Relaxed structures from a DFT study of interstitial F at the Σ5 (210)[001] symmetric tilt grain boundary in fluorite NiSi2

They can include metastable forms and reference structures, such as a clean host or a free molecule. Learned potentials proposed many of the starting structures, and made any amorphous part.

A periodic cell (FNi84Si168), relaxed in r2SCAN with the first 42 atoms held:
253
Lattice="10.7722 0 0 5.3861 12.0437 0 0 0 25.7388" pbc="T T T"
Si 12.147 4.046 0.102
Si 4.014 4.057 0.12
Ni 2.696 5.966 0.09
Si 9.455 10.068 0.102
Si 12.093 10.079 0.12
Ni 10.775 11.988 0.09
Si 9.263 4.115 0.163
Si 6.57 10.136 0.163
Si 6.797 3.93 0.279
Si 14.876 9.952 0.279
Ni 10.621 0.058 0.409
Ni 7.928 6.08 0.409
Si 1.195 1.73 1.262
Si 4.316 1.717 1.298
Si 9.155 1.817 1.287
Si 12.395 7.739 1.298
Si 6.462 7.84 1.287
Si 9.274 7.751 1.262
Ni 6.696 1.787 1.36
Ni 4.003 7.809 1.36
Ni 10.716 3.628 1.915
Ni 8.023 9.65 1.915
Ni 5.268 3.761 1.99
Ni 13.347 9.783 1.99
Si 3.988 5.501 23.761
Si 6.817 5.533 23.784
Si 9.336 5.643 23.813
Si 12.13 5.596 23.805
Si 12.068 11.523 23.761
Si 9.437 11.618 23.805
Si 14.896 11.555 23.784
Si 6.643 11.665 23.813
Ni 5.478 3.757 24.126
Ni 10.667 3.772 24.136
Ni 7.974 9.794 24.136
Ni 13.557 9.779 24.126
Si 9.615 1.795 24.716
Si 6.922 7.817 24.716
Si 6.573 1.77 24.83
Si 3.88 7.792 24.83
Si 2.765 2.062 25.245
Si 10.844 8.084 25.245
Si 12.137 5.444 2.306
Si 3.982 5.641 2.286
Si 9.444 11.465 2.293
Si 12.058 11.66 2.279
Si 6.717 5.473 2.42
Si 9.368 5.469 2.355
Si 6.678 11.492 2.353
Si 14.797 11.493 2.418
Ni 2.701 1.206 3.008
Ni 10.772 7.227 3.014
Ni 8.146 1.22 3.198
Ni 5.454 7.235 3.217
Si 1.347 3.013 3.629
Si 6.711 2.992 3.59
Si 9.409 9.023 3.646
Si 14.791 9.008 3.591
Si 4.002 3.032 3.683
Si 9.442 3.019 3.716
Si 6.753 9.032 3.731
Si 12.085 9.042 3.682
Ni 2.658 4.87 4.144
Ni 10.728 10.883 4.128
Ni 8.094 4.836 4.195
Ni 5.408 10.856 4.191
Si 1.381 0.581 4.821
Si 4.022 0.603 4.82
Si 6.708 0.588 4.832
Si 9.452 6.603 4.832
Si 12.094 6.622 4.827
Si 9.466 0.582 4.862
Si 4.04 6.6 4.879
Si 6.758 6.593 4.901
Ni 5.365 2.386 5.473
Ni 10.836 2.387 5.457
Ni 8.12 8.387 5.5
Ni 13.454 8.394 5.475
Si 4.026 4.224 5.984
Si 6.734 4.186 5.989
Si 9.446 4.19 5.997
Si 12.14 4.221 5.988
Si 6.745 10.211 6.008
Si 9.438 10.231 5.971
Si 12.095 10.229 5.957
Si 14.816 10.197 5.979
Ni 10.778 5.978 6.639
Ni 8.099 12.001 6.625
Ni 13.452 11.996 6.595
Ni 5.392 5.966 6.681
Si 9.428 1.74 7.178
Si 1.389 1.764 7.213
Si 6.724 1.751 7.247
Si 4.036 1.774 7.264
Si 4.033 7.767 7.285
Si 6.75 7.752 7.27
Si 9.43 7.751 7.268
Si 12.136 7.759 7.257
Ni 8.099 3.555 7.746
Ni 10.764 9.589 7.733
Ni 2.7 3.606 7.756
Ni 5.395 9.581 7.771
Si 9.441 5.347 8.43
Si 12.11 5.363 8.443
Si 6.754 11.365 8.412
Si 9.427 11.375 8.414
Si 12.1 11.387 8.367
Si 14.793 11.354 8.377
Si 4.072 5.337 8.496
Si 6.732 5.314 8.474
Ni 10.788 1.118 8.924
Ni 5.373 1.125 9.044
Ni 8.094 7.098 9.076
Ni 13.473 7.109 9.076
Si 9.451 2.91 9.521
Si 1.33 2.965 9.532
Si 12.13 8.947 9.532
Si 6.759 2.947 9.616
Si 4.006 2.961 9.634
Si 6.734 8.915 9.564
Si 9.431 8.948 9.551
Si 4.042 8.971 9.67
Ni 13.4 10.76 10.098
Ni 10.763 4.748 10.248
Ni 8.104 10.726 10.217
Ni 5.41 4.699 10.268
Si 9.457 0.415 10.715
Si 1.192 0.435 10.849
Si 4.051 0.509 10.843
Si 6.723 0.495 10.831
Si 4.027 6.429 10.941
Si 12.18 6.517 10.917
Si 6.8 6.402 10.965
Si 9.375 6.53 10.964
Ni 2.557 2.204 11.242
Ni 8.173 2.221 11.255
Ni 5.441 8.27 11.31
Ni 10.768 8.346 11.292
Si 9.255 4.164 11.846
Si 6.511 10.264 11.83
Si 12.051 10.219 11.863
Si 12.218 4.182 11.97
Si 9.478 10.259 11.992
Si 5.303 3.907 12.363
Ni 2.683 5.93 12.908
F 14.35 10.701 12.861
Ni 10.795 12.035 12.865
Si 4.069 1.91 12.974
Si 6.725 1.937 12.987
Si 3.944 7.904 13.012
Si 6.938 7.914 13.034
Si 9.545 1.895 13.06
Si 12.315 8.044 13.061
Si 9.338 8.078 13.148
Si 1.397 2.071 13.211
Ni 8.291 5.865 13.214
Ni 0.239 0.158 13.642
Si 6.871 4.276 14.126
Si 9.737 4.134 14.163
Si 3.798 4.27 14.187
Si 6.974 10.295 14.16
Ni 12.171 4.173 14.255
Ni 9.463 10.25 14.267
Si 11.802 10.288 14.292
Si 15.056 10.383 14.305
Ni 8.107 2.398 14.828
Ni 10.888 8.23 14.846
Ni 5.428 8.442 14.759
Ni 2.923 2.255 14.908
Si 4.131 0.332 15.205
Si 6.735 0.577 15.232
Si 12.178 6.35 15.168
Si 4.016 6.585 15.156
Si 6.804 6.577 15.201
Si 9.468 0.595 15.337
Si 9.44 6.528 15.284
Si 1.475 0.592 15.457
Ni 5.397 4.848 15.886
Ni 13.445 10.81 15.893
Ni 10.702 4.773 16.103
Ni 8.032 10.785 16.136
Si 1.396 3.017 16.482
Si 6.734 3.034 16.544
Si 4.041 9.005 16.543
Si 9.464 9.016 16.481
Si 4.119 3.024 16.612
Si 9.405 2.99 16.635
Si 6.702 9.011 16.604
Si 12.136 8.979 16.583
Ni 5.433 1.156 17.049
Ni 13.504 7.154 17.014
Ni 10.767 1.188 17.144
Ni 8.062 7.187 17.056
Si 4.067 5.416 17.715
Si 6.707 5.434 17.719
Si 12.136 11.422 17.728
Si 14.784 11.445 17.724
Si 9.392 5.432 17.78
Si 12.126 5.429 17.754
Si 6.704 11.444 17.801
Si 9.45 11.448 17.777
Ni 2.715 3.637 18.371
Ni 8.019 3.634 18.39
Ni 5.324 9.646 18.384
Ni 10.792 9.642 18.376
Si 1.354 1.839 18.912
Si 4.057 1.796 18.88
Si 6.716 1.793 18.897
Si 9.404 1.826 18.919
Si 4.01 7.805 18.881
Si 6.716 7.832 18.876
Si 9.413 7.848 18.867
Si 12.142 7.81 18.87
Ni 8.07 0.02 19.521
Ni 5.373 6.045 19.52
Ni 10.773 6.073 19.543
Ni 2.701 0.047 19.558
Si 9.416 4.284 20.13
Si 6.717 10.301 20.128
Si 4.029 4.251 20.175
Si 6.703 4.261 20.152
Si 12.12 4.267 20.156
Si 9.43 10.279 20.157
Si 12.106 10.265 20.175
Si 14.788 10.278 20.154
Ni 8.053 8.466 20.63
Ni 5.374 2.416 20.658
Ni 10.752 2.457 20.657
Ni 13.455 8.432 20.653
Si 6.728 0.636 21.316
Si 1.35 0.697 21.345
Si 9.409 0.658 21.308
Si 4.038 6.661 21.317
Si 6.71 6.681 21.306
Si 9.429 6.72 21.338
Si 4.011 0.67 21.381
Si 12.084 6.693 21.374
Ni 8.074 4.925 21.906
Ni 5.384 10.944 21.911
Ni 2.679 4.902 21.953
Ni 10.758 10.919 21.955
Si 6.747 3.057 22.434
Si 9.394 3.099 22.422
Si 6.705 9.115 22.414
Si 14.825 9.076 22.432
Si 4.04 3.049 22.518
Si 12.083 3.088 22.521
Si 9.385 9.104 22.511
Si 12.122 9.067 22.516
Ni 2.655 1.309 23.14
Ni 8.07 1.266 23.111
Ni 5.378 7.289 23.116
Ni 10.733 7.33 23.139

A periodic cell (FNi84Si168), relaxed in r2SCAN with the first 42 atoms held:
253
Lattice="10.7722 0 0 5.3861 12.0437 0 0 0 25.7388" pbc="T T T"
Si 12.147 4.046 0.102
Si 4.014 4.057 0.12
Ni 2.696 5.966 0.09
Si 9.455 10.068 0.102
Si 12.093 10.079 0.12
Ni 10.775 11.988 0.09
Si 9.263 4.115 0.163
Si 6.57 10.136 0.163
Si 6.797 3.93 0.279
Si 14.876 9.952 0.279
Ni 10.621 0.058 0.409
Ni 7.928 6.08 0.409
Si 1.195 1.73 1.262
Si 4.316 1.717 1.298
Si 9.155 1.817 1.287
Si 12.395 7.739 1.298
Si 6.462 7.84 1.287
Si 9.274 7.751 1.262
Ni 6.696 1.787 1.36
Ni 4.003 7.809 1.36
Ni 10.716 3.628 1.915
Ni 8.023 9.65 1.915
Ni 5.268 3.761 1.99
Ni 13.347 9.783 1.99
Si 3.988 5.501 23.761
Si 6.817 5.533 23.784
Si 9.336 5.643 23.813
Si 12.13 5.596 23.805
Si 12.068 11.523 23.761
Si 9.437 11.618 23.805
Si 14.896 11.555 23.784
Si 6.643 11.665 23.813
Ni 5.478 3.757 24.126
Ni 10.667 3.772 24.136
Ni 7.974 9.794 24.136
Ni 13.557 9.779 24.126
Si 9.615 1.795 24.716
Si 6.922 7.817 24.716
Si 6.573 1.77 24.83
Si 3.88 7.792 24.83
Si 2.765 2.062 25.245
Si 10.844 8.084 25.245
Si 12.136 5.444 2.301
Si 3.98 5.639 2.286
Si 9.442 11.465 2.3
Si 12.059 11.661 2.285
Si 6.719 5.472 2.421
Si 9.368 5.47 2.358
Si 6.678 11.492 2.353
Si 14.799 11.492 2.419
Ni 2.696 1.207 3.008
Ni 10.776 7.227 3.012
Ni 8.15 1.214 3.214
Ni 5.454 7.235 3.218
Si 6.714 2.99 3.592
Si 12.108 3.005 3.643
Si 9.415 9.024 3.642
Si 14.791 9.01 3.594
Si 4.004 3.026 3.684
Si 9.445 3.015 3.731
Si 6.757 9.032 3.729
Si 12.085 9.045 3.687
Ni 2.65 4.863 4.133
Ni 10.729 10.883 4.135
Ni 8.096 4.838 4.199
Ni 5.411 10.855 4.189
Si 1.378 0.583 4.827
Si 4.017 0.6 4.821
Si 9.463 6.602 4.835
Si 12.098 6.621 4.829
Si 6.722 0.572 4.859
Si 9.464 0.569 4.888
Si 4.027 6.594 4.868
Si 6.758 6.592 4.903
Ni 5.372 2.374 5.472
Ni 10.825 2.375 5.495
Ni 8.136 8.392 5.493
Ni 13.45 8.395 5.481
Si 4.013 4.207 5.975
Si 6.73 4.18 5.99
Si 9.446 4.196 6.005
Si 12.145 4.214 5.992
Si 6.754 10.212 6.001
Si 9.446 10.238 5.987
Si 12.097 10.229 5.973
Si 14.821 10.195 5.979
Ni 10.795 5.98 6.644
Ni 8.09 12.008 6.631
Ni 13.467 11.971 6.642
Ni 5.364 5.951 6.67
Si 6.746 1.741 7.247
Si 9.425 1.725 7.23
Si 6.736 7.742 7.233
Si 1.361 1.746 7.262
Si 4.063 1.752 7.267
Si 4.027 7.762 7.277
Si 9.451 7.766 7.257
Si 12.133 7.78 7.288
Ni 8.094 3.564 7.75
Ni 5.405 9.572 7.746
Ni 2.702 3.584 7.757
Ni 10.778 9.611 7.757
Si 9.439 5.353 8.42
Si 14.798 11.323 8.441
Si 6.748 11.376 8.416
Si 9.433 11.398 8.421
Si 4.053 5.335 8.507
Si 6.714 5.316 8.462
Si 12.121 5.356 8.457
Si 12.167 11.349 8.467
Ni 5.446 1.086 9.043
Ni 10.744 1.063 9.011
Ni 8.07 7.121 9.013
Ni 13.463 7.146 9.092
Si 1.306 2.899 9.536
Si 9.437 2.906 9.538
Si 6.772 8.971 9.524
Si 9.388 9.006 9.532
Si 4.076 2.901 9.562
Si 6.768 2.933 9.627
Si 4.081 8.958 9.637
Si 12.09 9.011 9.635
Ni 10.742 4.729 10.245
Ni 8.09 10.819 10.237
Ni 5.412 4.701 10.273
Ni 13.501 10.732 10.253
Si 6.742 0.418 10.933
Si 9.485 0.396 10.925
Si 1.193 0.469 10.939
Si 4.188 0.474 10.892
Si 6.801 6.406 10.928
Si 4.065 6.533 10.916
Si 9.316 6.521 10.89
Si 12.09 6.64 10.863
Ni 2.659 2.099 11.209
Ni 8.165 2.255 11.276
Ni 5.522 8.307 11.258
Ni 10.623 8.323 11.251
F 2.717 4.247 11.459
Si 9.148 4.26 11.853
Si 6.578 10.245 11.857
Si 9.56 10.279 11.978
Si 11.979 4.566 12.156
Si 5.313 3.942 12.399
Si 13.407 10.011 12.365
Ni 5.444 0.026 12.987
Si 4.11 1.904 12.994
Si 9.597 1.921 13.031
Si 6.722 1.966 12.996
Si 6.886 7.931 13.041
Si 4.035 8.036 12.973
Si 12.107 8.077 12.989
Si 1.269 2.1 13.104
Si 9.348 8.12 13.168
Ni 8.211 5.976 13.343
Ni 13.444 6.266 13.343
Ni 5.548 11.977 13.28
Si 14.959 10.323 14.135
Si 9.724 4.208 14.152
Si 3.79 4.327 14.208
Si 6.885 4.281 14.156
Si 7.022 10.233 14.168
Ni 9.455 10.274 14.241
Si 11.861 10.319 14.192
Ni 12.175 4.233 14.289
Ni 2.824 2.263 14.831
Ni 8.153 2.399 14.799
Ni 5.466 8.447 14.8
Ni 10.861 8.309 14.883
Si 4.106 0.392 15.163
Si 6.736 0.578 15.194
Si 9.487 0.55 15.228
Si 4.049 6.641 15.239
Si 6.78 6.581 15.247
Si 1.362 0.569 15.274
Si 12.144 6.46 15.28
Si 9.443 6.57 15.308
Ni 5.394 4.823 15.914
Ni 13.467 10.829 15.895
Ni 10.697 4.811 16.116
Ni 8.011 10.857 16.1
Si 1.374 3.023 16.459
Si 4.076 2.998 16.546
Si 6.754 3.022 16.531
Si 4.053 9.036 16.527
Si 9.429 9.071 16.487
Si 9.403 3.012 16.622
Si 6.727 9.045 16.616
Si 12.159 9.007 16.572
Ni 5.431 1.167 17.009
Ni 10.757 1.185 17.064
Ni 8.063 7.213 17.082
Ni 13.515 7.192 17.078
Si 4.061 5.416 17.717
Si 6.709 5.44 17.723
Si 12.139 11.442 17.704
Si 14.787 11.458 17.709
Si 9.384 5.448 17.788
Si 12.137 5.443 17.76
Si 6.699 11.475 17.781
Si 9.441 11.474 17.752
Ni 2.71 3.634 18.344
Ni 8.023 3.643 18.39
Ni 5.335 9.664 18.378
Ni 10.788 9.665 18.359
Si 1.342 1.836 18.866
Si 4.063 1.806 18.855
Si 6.707 1.802 18.874
Si 9.408 1.822 18.879
Si 4.024 7.831 18.905
Si 6.71 7.844 18.889
Si 12.136 7.837 18.886
Si 9.425 7.863 18.875
Ni 8.064 0.033 19.509
Ni 2.701 0.062 19.546
Ni 5.373 6.052 19.523
Ni 10.779 6.083 19.547
Si 9.417 4.291 20.127
Si 12.122 4.267 20.144
Si 6.726 10.315 20.122
Si 14.784 10.29 20.142
Si 4.024 4.25 20.159
Si 6.705 4.265 20.15
Si 9.427 10.295 20.151
Si 12.105 10.278 20.165
Ni 5.373 2.419 20.647
Ni 10.752 2.452 20.628
Ni 8.058 8.477 20.632
Ni 13.453 8.452 20.665
Si 6.729 0.644 21.31
Si 1.352 0.702 21.337
Si 9.403 0.664 21.299
Si 4.033 6.668 21.315
Si 6.715 6.685 21.305
Si 9.428 6.723 21.339
Si 4.007 0.677 21.374
Si 12.089 6.701 21.374
Ni 2.679 4.902 21.946
Ni 8.076 4.926 21.908
Ni 10.758 10.926 21.95
Ni 5.381 10.951 21.899
Si 6.745 3.056 22.429
Si 9.399 3.096 22.411
Si 6.703 9.122 22.413
Si 14.828 9.083 22.434
Si 4.042 3.05 22.512
Si 12.08 3.087 22.51
Si 9.389 9.111 22.512
Si 12.119 9.075 22.518
Ni 2.654 1.311 23.138
Ni 8.071 1.269 23.112
Ni 5.378 7.29 23.113
Ni 10.733 7.332 23.137

A periodic cell (FNi84Si168), relaxed in r2SCAN with the first 42 atoms held:
253
Lattice="10.7722 0 0 5.3861 12.0437 0 0 0 25.7388" pbc="T T T"
Si 12.147 4.046 0.102
Si 4.014 4.057 0.12
Ni 2.696 5.966 0.09
Si 9.455 10.068 0.102
Si 12.093 10.079 0.12
Ni 10.775 11.988 0.09
Si 9.263 4.115 0.163
Si 6.57 10.136 0.163
Si 6.797 3.93 0.279
Si 14.876 9.952 0.279
Ni 10.621 0.058 0.409
Ni 7.928 6.08 0.409
Si 1.195 1.73 1.262
Si 4.316 1.717 1.298
Si 9.155 1.817 1.287
Si 12.395 7.739 1.298
Si 6.462 7.84 1.287
Si 9.274 7.751 1.262
Ni 6.696 1.787 1.36
Ni 4.003 7.809 1.36
Ni 10.716 3.628 1.915
Ni 8.023 9.65 1.915
Ni 5.268 3.761 1.99
Ni 13.347 9.783 1.99
Si 3.988 5.501 23.761
Si 6.817 5.533 23.784
Si 9.336 5.643 23.813
Si 12.13 5.596 23.805
Si 12.068 11.523 23.761
Si 9.437 11.618 23.805
Si 14.896 11.555 23.784
Si 6.643 11.665 23.813
Ni 5.478 3.757 24.126
Ni 10.667 3.772 24.136
Ni 7.974 9.794 24.136
Ni 13.557 9.779 24.126
Si 9.615 1.795 24.716
Si 6.922 7.817 24.716
Si 6.573 1.77 24.83
Si 3.88 7.792 24.83
Si 2.765 2.062 25.245
Si 10.844 8.084 25.245
Si 12.142 5.439 2.305
Si 3.985 5.639 2.285
Si 9.449 11.461 2.302
Si 12.06 11.659 2.284
Si 6.72 5.469 2.417
Si 9.37 5.467 2.355
Si 6.678 11.491 2.351
Si 14.8 11.491 2.418
Ni 2.703 1.199 3.012
Ni 10.78 7.223 3.008
Ni 8.149 1.208 3.216
Ni 5.461 7.234 3.217
Si 1.345 3 3.633
Si 6.711 2.982 3.592
Si 9.421 9.02 3.641
Si 14.795 9.006 3.591
Si 4.013 3.015 3.688
Si 9.45 3.007 3.722
Si 6.763 9.029 3.732
Si 12.091 9.038 3.687
Ni 2.663 4.853 4.139
Ni 10.738 10.875 4.138
Ni 8.097 4.825 4.189
Ni 5.41 10.851 4.185
Si 1.387 0.566 4.831
Si 4.024 0.587 4.828
Si 9.463 6.588 4.822
Si 12.105 6.611 4.82
Si 6.73 0.562 4.869
Si 9.464 0.561 4.891
Si 4.041 6.585 4.866
Si 6.771 6.584 4.894
Ni 5.376 2.361 5.481
Ni 10.839 2.366 5.471
Ni 8.147 8.38 5.494
Ni 13.46 8.382 5.475
Si 4.031 4.197 5.979
Si 6.742 4.164 5.983
Si 9.448 4.173 5.993
Si 12.155 4.195 5.989
Si 6.759 10.2 5.996
Si 9.462 10.221 5.992
Si 12.113 10.218 5.975
Si 14.829 10.186 5.982
Ni 10.792 5.957 6.615
Ni 8.101 11.979 6.639
Ni 5.392 5.944 6.661
Ni 13.473 11.959 6.661
Si 1.39 1.736 7.232
Si 9.447 1.714 7.213
Si 6.76 7.73 7.239
Si 4.061 1.733 7.28
Si 6.738 1.718 7.264
Si 4.042 7.744 7.261
Si 9.47 7.747 7.251
Si 12.136 7.752 7.265
Ni 8.104 3.534 7.742
Ni 5.418 9.565 7.736
Ni 2.716 3.566 7.763
Ni 10.805 9.59 7.756
Si 6.74 5.293 8.448
Si 9.461 5.319 8.403
Si 12.115 5.331 8.417
Si 6.764 11.345 8.447
Si 9.447 11.36 8.425
Si 4.079 5.314 8.477
Si 12.17 11.338 8.492
Si 14.829 11.324 8.461
Ni 10.801 1.094 8.959
Ni 8.115 7.075 9.017
Ni 5.406 1.08 9.064
Ni 13.459 7.082 9.05
Si 9.46 2.888 9.526
Si 6.772 8.876 9.519
Si 9.445 8.952 9.536
Si 1.35 2.923 9.554
Si 4.051 2.943 9.621
Si 6.761 2.907 9.608
Si 4.064 8.884 9.579
Si 12.147 8.968 9.616
Ni 10.78 4.713 10.232
Ni 8.12 10.742 10.246
Ni 5.428 4.686 10.255
Ni 13.527 10.712 10.259
Si 6.738 0.399 10.934
Si 9.539 0.436 10.873
Si 1.283 0.498 10.884
Si 4.112 0.514 10.894
Si 3.942 6.325 10.937
Si 9.397 6.511 10.882
Si 12.156 6.509 10.88
Si 6.913 6.269 10.964
Ni 8.161 2.243 11.241
Ni 5.444 8.011 11.186
Ni 10.73 8.279 11.25
Ni 2.628 2.264 11.257
F 5.438 10.173 11.684
Si 9.202 4.213 11.816
Si 12.271 4.221 11.953
Si 9.725 10.273 11.954
Si 7.09 10.029 12.06
Si 5.304 3.952 12.37
Si 13.432 9.965 12.384
Si 3.975 7.913 12.95
Ni 5.417 0.083 12.99
Si 4.06 1.963 13.002
Si 6.723 1.996 12.971
Ni 13.414 6.031 12.964
Si 6.891 7.817 12.975
Si 12.147 7.971 13.005
Si 9.463 1.979 13.065
Si 9.382 8.121 13.132
Si 1.365 2.109 13.187
Ni 8.275 5.943 13.248
Ni 10.819 0.261 13.59
Si 9.716 4.199 14.142
Si 6.85 4.339 14.141
Ni 12.138 4.217 14.23
Si 3.777 4.322 14.179
Ni 9.501 10.269 14.232
Si 11.85 10.318 14.175
Si 14.938 10.41 14.165
Si 6.761 10.427 14.283
Ni 5.423 8.44 14.727
Ni 8.056 2.47 14.834
Ni 2.867 2.302 14.902
Ni 10.891 8.271 14.863
Si 4.097 0.381 15.161
Si 6.701 0.598 15.182
Si 12.166 6.391 15.163
Si 3.997 6.637 15.174
Si 6.788 6.62 15.226
Si 9.385 0.647 15.343
Si 9.439 6.573 15.296
Si 1.401 0.646 15.409
Ni 5.363 4.889 15.892
Ni 13.43 10.858 15.914
Ni 10.691 4.809 16.097
Ni 8.006 10.845 16.099
Si 1.367 3.055 16.485
Si 6.696 3.071 16.549
Si 9.449 9.075 16.459
Si 14.803 9.052 16.492
Si 4.092 3.046 16.598
Si 9.384 3.027 16.626
Si 6.701 9.035 16.569
Si 12.127 9.037 16.572
Ni 5.412 1.176 17.024
Ni 13.484 7.2 17.01
Ni 10.743 1.221 17.132
Ni 8.055 7.229 17.056
Si 4.043 5.451 17.715
Si 6.693 5.465 17.715
Si 12.118 5.461 17.749
Si 12.116 11.456 17.721
Si 14.772 11.475 17.717
Si 9.379 5.463 17.772
Si 6.693 11.488 17.791
Si 9.423 11.482 17.756
Ni 5.322 9.671 18.343
Ni 2.702 3.663 18.368
Ni 8.005 3.663 18.386
Ni 10.768 9.681 18.366
Si 4.045 1.819 18.87
Si 6.702 1.811 18.88
Si 9.387 1.849 18.914
Si 1.339 1.863 18.902
Si 4.005 7.836 18.863
Si 12.123 7.847 18.857
Si 6.704 7.859 18.872
Si 9.408 7.878 18.86
Ni 8.058 0.043 19.518
Ni 5.362 6.069 19.516
Ni 10.764 6.096 19.537
Ni 2.689 0.073 19.555
Si 9.407 4.303 20.127
Si 6.712 10.317 20.11
Si 14.78 10.295 20.131
Si 4.023 4.267 20.171
Si 6.692 4.282 20.152
Si 12.11 4.287 20.154
Si 9.416 10.303 20.154
Si 12.095 10.286 20.164
Ni 5.369 2.428 20.649
Ni 8.045 8.483 20.625
Ni 13.448 8.451 20.639
Ni 10.742 2.474 20.651
Si 6.721 0.649 21.316
Si 1.341 0.712 21.344
Si 9.402 0.671 21.304
Si 4.029 6.677 21.314
Si 6.704 6.695 21.303
Si 9.421 6.733 21.335
Si 4.005 0.681 21.376
Si 12.081 6.706 21.368
Ni 8.068 4.936 21.905
Ni 5.377 10.951 21.894
Ni 2.675 4.911 21.951
Ni 10.754 10.928 21.953
Si 6.745 3.062 22.429
Si 9.388 3.109 22.421
Si 6.699 9.124 22.412
Si 14.821 9.083 22.424
Si 4.036 3.056 22.515
Si 12.08 3.094 22.517
Si 9.383 9.112 22.507
Si 12.119 9.076 22.511
Ni 2.653 1.312 23.139
Ni 8.069 1.27 23.113
Ni 5.375 7.294 23.114
Ni 10.732 7.334 23.135
